Relaxed structures: Fd-3m CoCr2O4(100) on C2/m Al2O3(100)

1 cell of CoCr2O4(100) on 2 of Al2O3(100), with [01-1] along [001]; the film is strained by −1.1% and −4.5% in the plane and +3.5% along its normal. The learned potential PET-MAD placed the film on the substrate, for up to three pairs of terminations. DFT then relaxed up to 6 Å on each side of the interface, with the rest of the substrate held and the rest of the film rigid, and the same atoms of each slab alone.

The interface (32 Al, 9 Co, 18 Cr and 84 O atoms), relaxed in r2SCAN+rVV10:
143
Lattice="0 5.6097 0 -5.8057 0 0 0 0 56" pbc="T T F"
O -4.354 1.139 6.584
O -1.451 1.139 6.584
O -4.355 4.311 6.608
O -1.452 4.311 6.608
Al -2.902 5.534 6.842
Al 0 5.534 6.842
Al -4.354 2.719 7.422
Al -1.451 2.719 7.422
O -5.805 2.703 8.437
O -2.902 2.703 8.437
O -5.805 5.559 8.661
O -2.902 5.559 8.661
Al -4.354 5.522 9.628
Al -1.451 5.522 9.628
Al -5.805 2.798 10.319
Al -2.902 2.798 10.319
O -4.354 3.965 10.411
O -1.451 3.965 10.411
O -4.353 1.454 10.517
O -1.451 1.454 10.517
O -2.903 2.636 12.265
O 0 2.636 12.265
O -2.903 0.106 12.393
O 0 0.106 12.393
Al -4.354 1.284 12.435
Al -1.451 1.284 12.435
Al -2.903 4.162 13.203
Al 0 4.162 13.203
O -4.354 4.113 14.185
O -1.451 4.113 14.185
O -4.354 1.406 14.293
O -1.451 1.406 14.293
Al -2.903 1.357 15.275
Al 0 1.357 15.275
Al -4.354 4.235 16.043
Al -1.451 4.235 16.043
O -2.903 5.413 16.085
O 0 5.413 16.085
O -2.903 2.883 16.213
O 0 2.883 16.213
O -4.354 4.061 17.967
O -1.451 4.061 17.967
O -4.354 1.531 18.095
O -1.451 1.531 18.095
Al -2.903 2.709 18.137
Al 0 2.709 18.137
Al -4.354 5.587 18.905
Al -1.451 5.587 18.905
O -2.903 5.538 19.886
O 0 5.538 19.886
O -2.903 2.831 19.995
O 0 2.831 19.995
Al -4.354 2.782 20.977
Al -1.451 2.782 20.977
Al -2.903 0.05 21.745
Al 0 0.05 21.745
O -4.354 1.228 21.787
O -1.451 1.228 21.787
O -4.354 4.308 21.915
O -1.451 4.308 21.915
O -2.894 5.488 23.675
O -0.008 5.486 23.676
O -2.895 2.967 23.808
O -0.007 2.961 23.802
Al -4.357 4.134 23.851
Al -1.449 4.143 23.86
Al -2.874 1.408 24.602
Al -0.025 1.406 24.605
O -4.35 1.36 25.53
O -1.452 1.368 25.627
O -4.361 4.252 25.714
O -1.45 4.253 25.748
Al -2.918 4.162 26.701
Al -5.795 4.267 26.746
Al -4.396 1.456 27.317
O -2.943 2.596 27.507
O -5.758 0.212 27.591
Al -1.403 1.473 27.569
O -5.775 2.701 27.575
O -2.944 0.066 27.695
O -1.6 1.341 29.445
Cr -2.754 5.506 29.675
O -3.942 4.178 29.92
Co -1.295 2.42 30.905
O -2.818 0.024 31.672
Cr -4.208 4.204 31.723
O -5.493 0.005 31.789
Cr -4.209 1.348 31.969
O -5.556 2.784 31.963
O -2.842 2.782 32.004
Co -1.257 5.598 32.852
O -4.201 4.127 33.819
O -4.198 1.506 33.874
Cr -5.654 2.828 33.982
Cr -2.747 2.83 33.983
O -1.298 1.498 34.122
O -1.297 4.14 34.126
Co -4.201 5.588 35.072
O -5.749 2.824 35.972
O -2.652 2.824 35.972
Cr -1.298 1.422 36.106
Cr -1.298 4.227 36.106
O -5.749 0.019 36.24
O -2.652 0.019 36.241
Co -4.2 2.824 37.149
O -1.298 1.334 38.125
O -1.298 4.315 38.125
Cr -5.652 0.02 38.254
Cr -2.749 0.019 38.254
O -4.201 1.334 38.383
O -4.2 4.315 38.382
Co -1.298 2.825 39.359
O -5.555 0.019 40.267
O -2.846 0.019 40.267
Cr -4.201 1.422 40.401
Cr -4.201 4.227 40.401
O -5.555 2.824 40.536
O -2.846 2.824 40.536
Co -1.298 0.02 41.444
O -4.2 1.51 42.42
O -4.201 4.139 42.42
Cr -5.652 2.824 42.549
Cr -2.749 2.824 42.549
O -1.298 1.51 42.677
O -1.298 4.138 42.678
Co -4.267 0.018 43.654
O -5.756 2.825 44.565
O -2.638 2.81 44.561
Cr -1.264 1.425 44.696
Cr -1.31 4.245 44.691
O -2.667 0.088 44.779
O -5.778 0.029 44.877
Co -4.203 2.67 45.727
O -1.426 4.335 46.627
Cr -2.842 0.093 46.702
O -1.331 1.288 46.943
O -4.12 4.274 46.88
O -4.309 1.236 47.084
Cr -5.723 5.499 47.064
Co -1.425 2.972 48.071
Cr -4.257 3.533 48.673
O -0.035 4.313 48.778
O -2.815 2.893 49.333

The strained slab of Fd-3m CoCr2O4(100) alone (9 Co, 18 Cr and 36 O atoms), relaxed in r2SCAN+rVV10:
63
Lattice="0 5.6097 0 -5.8057 0 0 0 0 33.6" pbc="T T F"
O -1.85 1.341 7.077
O -3.655 4.383 7.389
Cr -2.193 5.321 7.591
Co -1.356 2.566 8.331
O -5.523 0.048 9.187
Cr -4.206 4.248 9.22
O -2.814 0.035 9.359
Cr -4.226 1.393 9.417
O -5.573 2.819 9.401
O -2.865 2.82 9.513
Co -1.18 0.028 10.405
O -4.232 1.53 11.331
O -4.242 4.157 11.303
Cr -5.678 2.858 11.458
Cr -2.775 2.86 11.469
O -1.316 1.536 11.621
O -1.316 4.162 11.624
Co -4.211 0.014 12.555
O -5.761 2.857 13.462
O -2.664 2.857 13.462
Cr -1.31 1.455 13.597
Cr -1.31 4.26 13.596
O -5.761 0.052 13.731
O -2.664 0.052 13.731
Co -4.212 2.857 14.639
O -1.309 1.367 15.616
O -1.309 4.348 15.615
Cr -5.663 0.052 15.744
Cr -2.761 0.052 15.744
O -4.212 1.367 15.873
O -4.212 4.348 15.873
Co -1.309 2.858 16.849
O -5.566 0.052 17.757
O -2.858 0.052 17.757
Cr -4.212 1.455 17.892
Cr -4.212 4.26 17.892
O -5.567 2.857 18.026
O -2.858 2.857 18.026
Co -1.309 0.052 18.934
O -4.212 1.543 19.91
O -4.212 4.171 19.911
Cr -5.664 2.857 20.039
Cr -2.761 2.857 20.039
O -1.309 1.543 20.168
O -1.309 4.171 20.168
Co -4.279 0.051 21.144
O -2.65 2.843 22.051
O -5.768 2.858 22.055
Cr -1.276 1.458 22.186
Cr -1.322 4.278 22.181
O -2.678 0.121 22.269
O -5.79 0.062 22.367
Co -4.215 2.703 23.217
O -1.438 4.368 24.117
Cr -2.854 0.126 24.192
O -1.343 1.321 24.433
O -4.132 4.307 24.37
O -4.321 1.269 24.574
Cr -5.735 5.532 24.555
Co -1.437 3.005 25.562
Cr -4.268 3.566 26.163
O -0.047 4.346 26.268
O -2.826 2.926 26.823

The interface (32 Al, 9 Co, 18 Cr and 84 O atoms), relaxed in r2SCAN+rVV10:
143
Lattice="0 5.6097 0 -5.8057 0 0 0 0 56" pbc="T T F"
O -4.354 1.139 6.717
O -1.451 1.139 6.717
O -4.355 4.311 6.742
O -1.452 4.311 6.742
Al -2.902 5.534 6.976
Al 0 5.534 6.976
Al -4.354 2.719 7.555
Al -1.451 2.719 7.555
O -5.805 2.703 8.571
O -2.902 2.703 8.571
O -5.805 5.559 8.794
O -2.902 5.559 8.794
Al -4.354 5.522 9.761
Al -1.451 5.522 9.761
Al -5.805 2.798 10.452
Al -2.902 2.798 10.452
O -4.354 3.965 10.545
O -1.451 3.965 10.545
O -4.353 1.454 10.65
O -1.451 1.454 10.65
O -2.903 2.636 12.398
O 0 2.636 12.398
O -2.903 0.106 12.526
O 0 0.106 12.526
Al -4.354 1.284 12.568
Al -1.451 1.284 12.568
Al -2.903 4.162 13.336
Al 0 4.162 13.336
O -4.354 4.113 14.318
O -1.451 4.113 14.318
O -4.354 1.406 14.427
O -1.451 1.406 14.427
Al -2.903 1.357 15.409
Al 0 1.357 15.409
Al -4.354 4.235 16.177
Al -1.451 4.235 16.177
O -2.903 5.413 16.219
O 0 5.413 16.219
O -2.903 2.883 16.347
O 0 2.883 16.347
O -4.354 4.061 18.1
O -1.451 4.061 18.1
O -4.354 1.531 18.228
O -1.451 1.531 18.228
Al -2.903 2.709 18.27
Al 0 2.709 18.27
Al -4.354 5.587 19.038
Al -1.451 5.587 19.038
O -2.903 5.538 20.02
O 0 5.538 20.02
O -2.903 2.831 20.129
O 0 2.831 20.129
Al -4.354 2.782 21.11
Al -1.451 2.782 21.11
Al -2.903 0.05 21.878
Al 0 0.05 21.878
O -4.354 1.228 21.92
O -1.451 1.228 21.92
O -4.354 4.308 22.049
O -1.451 4.308 22.049
O -2.89 5.486 23.799
O -0.012 5.482 23.796
O -2.894 2.97 23.925
O -0.01 2.963 23.912
Al -4.359 4.133 23.976
Al -1.449 4.143 23.981
Al -2.872 1.411 24.709
Al -0.025 1.408 24.704
O -4.353 1.354 25.617
O -1.448 1.373 25.732
O -4.368 4.252 25.83
O -1.45 4.25 25.867
Al -2.92 4.16 26.813
Al -5.802 4.266 26.869
Al -4.392 1.435 27.396
Al -1.395 1.499 27.65
O -2.963 2.583 27.585
O -5.761 0.219 27.691
O -5.746 2.692 27.679
O -2.992 0.081 27.779
O -1.625 1.351 29.519
O -1.715 4.066 29.609
Cr -2.6 5.5 29.712
Co -1.503 2.713 30.803
O -3.062 5.501 31.648
O -5.715 5.498 31.759
Cr -4.443 1.257 31.888
Cr -4.435 4.123 31.87
O -5.771 2.691 31.975
O -3.08 2.685 31.984
Co -1.488 5.499 32.813
O -4.425 1.379 33.825
O -4.424 4.009 33.818
Cr -2.966 2.694 33.951
Cr -0.082 2.695 33.961
O -1.525 1.371 34.098
O -1.526 4.018 34.096
Co -4.432 5.496 35.055
O -2.883 2.695 35.949
O -0.174 2.695 35.949
Cr -1.529 1.293 36.084
Cr -1.529 4.098 36.083
O -2.883 5.5 36.218
O -0.174 5.5 36.218
Co -4.431 2.695 37.126
O -1.528 1.205 38.103
O -1.528 4.186 38.102
Cr -2.98 5.5 38.231
Cr -0.077 5.5 38.231
O -4.431 1.204 38.36
O -4.431 4.186 38.36
Co -1.528 2.696 39.336
O -5.785 5.5 40.244
O -3.077 5.5 40.244
Cr -4.431 1.293 40.378
Cr -4.431 4.098 40.379
O -5.786 2.695 40.513
O -3.077 2.695 40.513
Co -1.528 5.5 41.421
O -4.431 1.381 42.397
O -4.431 4.01 42.398
Cr -2.98 2.695 42.526
Cr -0.077 2.695 42.526
O -1.528 1.381 42.655
O -1.528 4.009 42.655
Co -4.498 5.5 43.631
O -2.869 2.683 44.538
O -0.181 2.7 44.542
Cr -1.494 1.301 44.681
Cr -1.543 4.119 44.665
O -2.897 5.571 44.754
O -0.203 5.509 44.855
Co -4.433 2.542 45.702
O -1.658 4.208 46.603
Cr -3.074 5.573 46.675
O -1.562 1.164 46.907
O -4.351 4.145 46.856
Cr -0.147 5.37 47.033
O -4.54 1.106 47.06
Co -1.655 2.844 48.046
Cr -4.489 3.403 48.648
O -0.27 4.177 48.751
O -3.044 2.766 49.305

The strained slab of Fd-3m CoCr2O4(100) alone (9 Co, 18 Cr and 36 O atoms), relaxed in r2SCAN+rVV10:
63
Lattice="0 5.6097 0 -5.8057 0 0 0 0 33.6" pbc="T T F"
O -1.599 1.203 7.126
O -3.06 3.96 7.523
Cr -1.87 5.271 7.885
Co -1.688 2.646 8.194
O -5.787 5.433 9.039
Cr -4.306 4.05 9.192
Cr -4.495 1.219 9.408
O -0.003 2.672 9.354
O -3.045 5.531 9.405
O -3.114 2.579 9.571
Co -1.365 5.497 10.423
O -4.52 1.358 11.326
O -4.499 4.006 11.258
Cr -0.135 2.708 11.419
Cr -3.039 2.681 11.482
O -1.566 1.376 11.628
O -1.579 4 11.615
Co -4.462 5.454 12.548
O -2.916 2.693 13.457
O -0.207 2.693 13.457
Cr -1.561 1.291 13.591
Cr -1.561 4.096 13.591
O -2.916 5.498 13.726
O -0.207 5.498 13.725
Co -4.464 2.693 14.634
O -1.561 1.202 15.61
O -1.561 4.184 15.61
Cr -3.013 5.498 15.739
Cr -0.11 5.498 15.739
O -4.464 1.202 15.868
O -4.464 4.184 15.867
Co -1.561 2.693 16.844
O -3.11 5.498 17.752
O -0.013 5.498 17.752
Cr -4.464 1.291 17.886
Cr -4.464 4.096 17.886
O -3.11 2.693 18.02
O -0.013 2.693 18.02
Co -1.561 5.498 18.929
O -4.464 1.379 19.905
O -4.464 4.007 19.905
Cr -3.013 2.693 20.034
Cr -0.11 2.693 20.034
O -1.561 1.379 20.162
O -1.561 4.007 20.163
Co -4.531 5.498 21.139
O -2.902 2.681 22.045
O -0.214 2.698 22.05
Cr -1.526 1.298 22.188
Cr -1.575 4.116 22.172
O -2.93 5.569 22.261
O -0.236 5.507 22.363
Co -4.466 2.539 23.21
O -1.69 4.206 24.111
Cr -3.107 5.571 24.183
O -1.595 1.162 24.415
O -4.383 4.143 24.364
Cr -0.18 5.367 24.541
O -4.573 1.104 24.568
Co -1.688 2.842 25.554
Cr -4.521 3.401 26.155
O -0.303 4.175 26.258
O -3.077 2.764 26.812
